Relaxed point defects in HfMoN (P4/nmm)

Each is one defect in a periodic cell, named by the atoms that it adds and removes. Nearby atoms may have rearranged, and its site needn't be the most stable one. Unless it was free, the lattice is the bulk crystal's, which may come from another functional.

One Mo vacancy (Hf20Mo19N20), relaxed in r2SCAN:
59
Lattice="-9.5346 -3.1782 0 3.1782 -9.5346 0 3.1782 6.3564 7.807" pbc="T T T"
N -3.974 -10.329 1.04
N -7.151 -7.151 1.011
N -3.972 -7.152 1.003
N -0.794 -7.15 1.003
N 2.383 -7.152 1.04
N -7.151 -3.972 1.04
N -3.974 -3.973 1.003
N -0.795 -3.972 1.003
N -3.973 -0.795 1.011
N -0.793 -0.795 1.04
Hf -5.564 -8.748 1.237
Hf -2.383 -8.735 1.226
Hf 0.802 -8.742 1.237
Hf -5.557 -5.562 1.226
Hf 0.79 -5.561 1.226
Hf -8.74 -2.384 1.243
Hf -5.569 -2.381 1.237
Hf -2.384 -2.389 1.226
Hf 0.797 -2.376 1.237
Hf -2.384 -5.562 1.255
Mo -3.976 -7.156 3.221
Mo -0.789 -7.154 3.221
Mo -3.978 -3.969 3.221
Mo -0.791 -3.967 3.221
Mo 2.384 -3.973 3.225
Mo -3.973 -0.795 3.225
Mo 2.406 -7.172 3.277
Mo -7.172 -0.817 3.277
Mo -0.774 -0.772 3.277
Mo 2.362 -0.774 3.277
Mo -2.384 -5.562 4.573
Mo 0.813 -5.582 4.558
Mo 3.97 -5.564 4.568
Mo -5.581 -5.542 4.558
Mo -5.564 -2.381 4.568
Mo -2.364 -2.365 4.558
Mo 0.797 -2.381 4.568
Mo -5.582 0.776 4.558
Mo -2.381 0.792 4.568
Hf -3.98 -3.981 6.564
Hf -0.803 -3.966 6.564
Hf 2.384 -3.973 6.573
Hf 5.571 -3.98 6.564
Hf -3.973 -0.795 6.573
Hf -0.765 -0.764 6.586
Hf 2.353 -0.765 6.586
Hf -3.966 2.392 6.564
Hf -0.764 2.354 6.586
Hf 2.354 2.353 6.586
N -2.384 -5.562 6.802
N 0.796 -5.56 6.784
N -2.385 -2.382 6.784
N 0.792 -2.378 6.784
N 3.971 -2.385 6.784
N -5.56 0.793 6.784
N -2.378 0.797 6.784
N 0.795 0.795 6.818
N 3.967 0.792 6.784
N 0.797 3.967 6.784

One Hf vacancy (Hf19Mo20N20), relaxed in r2SCAN:
59
Lattice="-9.5346 -3.1782 0 3.1782 -9.5346 0 3.1782 6.3564 7.807" pbc="T T T"
N -3.896 -10.262 1.045
N -7.151 -7.151 1.013
N -3.953 -7.178 1
N -0.767 -7.131 1
N 2.317 -7.074 1.045
N -7.084 -4.05 1.045
N -4 -3.993 1
N -0.814 -3.946 1
N -0.871 -0.861 1.045
N -3.973 -0.795 1.013
Hf -5.554 -8.83 1.2
Hf -2.341 -8.716 1.22
Hf 0.885 -8.732 1.2
Hf -5.538 -5.604 1.22
Hf -2.384 -5.562 1.227
Hf 0.771 -5.52 1.22
Hf -5.652 -2.391 1.2
Hf -2.426 -2.408 1.22
Hf 0.787 -2.293 1.2
Mo -3.969 -7.162 3.226
Mo 2.402 -7.165 3.216
Mo -0.784 -7.148 3.226
Mo -3.984 -3.976 3.226
Mo -0.798 -3.962 3.226
Mo 2.384 -3.973 3.228
Mo -7.165 -0.812 3.216
Mo -3.973 -0.795 3.228
Mo -0.78 -0.777 3.216
Mo 2.366 -0.78 3.216
Mo -5.564 -5.556 4.544
Mo -2.384 -5.562 4.491
Mo 0.797 -5.568 4.544
Mo 3.963 -5.573 4.546
Mo -5.573 -2.374 4.546
Mo -2.378 -2.381 4.544
Mo 0.804 -2.373 4.546
Mo -5.568 0.792 4.544
Mo -2.373 0.785 4.546
Mo 0.795 0.795 4.558
Hf -3.948 -3.99 6.621
Hf -0.811 -3.997 6.621
Hf 2.384 -3.973 6.58
Hf 5.579 -3.948 6.621
Hf -3.973 -0.795 6.58
Hf -0.785 -0.806 6.565
Hf 2.395 -0.785 6.565
Hf -3.997 2.4 6.621
Hf -0.806 2.374 6.565
Hf 2.374 2.395 6.565
N -2.384 -5.562 6.659
N 0.781 -5.566 6.771
N -2.38 -2.398 6.771
N 0.808 -2.382 6.775
N 3.987 -2.38 6.771
N -5.566 0.808 6.771
N -2.382 0.781 6.775
N 0.795 0.795 6.784
N 3.971 0.808 6.775
N 0.781 3.971 6.775

One N vacancy (Hf20Mo20N19), relaxed in r2SCAN:
59
Lattice="-9.5346 -3.1782 0 3.1782 -9.5346 0 3.1782 6.3564 7.807" pbc="T T T"
N -3.972 -10.333 1.02
N -7.151 -7.151 1.007
N -3.962 -7.142 0.995
N -0.804 -7.14 0.995
N 2.387 -7.15 1.02
N -7.154 -3.974 1.02
N -3.963 -3.983 0.995
N -0.805 -3.982 0.995
N -3.973 -0.795 1.007
N -0.796 -0.791 1.02
Hf -5.566 -8.747 1.237
Hf -2.384 -8.74 1.223
Hf 0.801 -8.744 1.237
Hf -5.562 -5.561 1.223
Hf 0.794 -5.562 1.223
Hf -5.568 -2.38 1.237
Hf -2.383 -2.384 1.223
Hf 0.799 -2.377 1.237
Hf -2.384 -5.562 1.287
Hf -8.74 -2.384 1.257
Mo -3.973 -7.155 3.214
Mo -0.79 -7.151 3.214
Mo -3.977 -3.973 3.214
Mo -0.795 -3.969 3.214
Mo 2.384 -3.973 3.227
Mo -3.973 -0.795 3.227
Mo 2.388 -7.158 3.251
Mo -7.158 -0.799 3.251
Mo -0.787 -0.79 3.251
Mo 2.379 -0.787 3.251
Mo -5.558 -5.566 4.561
Mo -2.384 -5.562 4.555
Mo 0.791 -5.558 4.561
Mo 3.971 -5.57 4.581
Mo -5.57 -2.382 4.581
Mo -2.388 -2.387 4.561
Mo 0.796 -2.376 4.581
Mo -5.558 0.798 4.561
Mo -2.376 0.793 4.581
Mo 0.795 0.795 4.702
Hf -3.964 -3.977 6.563
Hf -0.799 -3.981 6.563
Hf 2.384 -3.973 6.567
Hf 5.566 -3.964 6.563
Hf -3.973 -0.795 6.567
Hf -0.832 -0.835 6.574
Hf 2.424 -0.832 6.574
Hf -3.981 2.388 6.563
Hf -0.835 2.421 6.574
Hf 2.421 2.424 6.574
N -2.384 -5.562 6.797
N 0.795 -5.569 6.787
N -2.377 -2.383 6.787
N 0.793 -2.391 6.795
N 3.972 -2.377 6.787
N -5.569 0.794 6.787
N -2.391 0.796 6.795
N 3.981 0.793 6.795
N 0.796 3.981 6.795
